Relaxed crystal structures

LiSbBr4 (P2/m), relaxed in r2SCAN+rVV10:
{"group": "P2/m", "cell": {"a": 6.872, "b": 3.995, "c": 6.686, "beta": 109.08}, "sites": [["Li", "1a", 0, 0, 0], ["Sb", "1e", 0.5, 0.5, 0], ["Br", "2m", 0.2475, 0, 0.7384], ["Br", "2n", 0.2364, 0.5, 0.2372]]}

DySbTe2Se (R3m), relaxed in r2SCAN+rVV10:
{"group": "R3m", "cell": {"a": 4.23, "c": 30.359}, "sites": [["Dy", "3a", 0, 0, 0], ["Sb", "3a", 0, 0, 0.1979], ["Te", "3a", 0, 0, 0.6007], ["Te", "3a", 0, 0, 0.8097], ["Se", "3a", 0, 0, 0.377]]}

DySbTe2Se (R-3m), relaxed in r2SCAN+rVV10:
{"group": "R-3m", "cell": {"a": 4.225, "c": 61.305}, "sites": [["Te", "6c", 0, 0, 0.3603], ["Dy", "6c", 0, 0, 0.0541], ["Se", "6c", 0, 0, 0.7494], ["Sb", "6c", 0, 0, 0.4466], ["Te", "6c", 0, 0, 0.1408]]}

InSbSe (C2/m), relaxed in r2SCAN+rVV10:
{"group": "C2/m", "cell": {"a": 13.336, "b": 4.026, "c": 7.8, "beta": 115.49}, "sites": [["In", "4i", -0.0054, 0, 0.2625], ["Sb", "4i", 0.2048, 0, 0.0763], ["Se", "4i", 0.6224, 0, 0.4185]]}

InSbSe (P21/m), relaxed in r2SCAN+rVV10:
{"group": "P2_1/m", "cell": {"a": 4.852, "b": 4.159, "c": 8.99, "beta": 104.75}, "sites": [["Sb", "2e", 0.197, 0.25, 0.0659], ["In", "2e", 0.9907, 0.25, 0.3303], ["Se", "2e", 0.6773, 0.75, 0.3795]]}
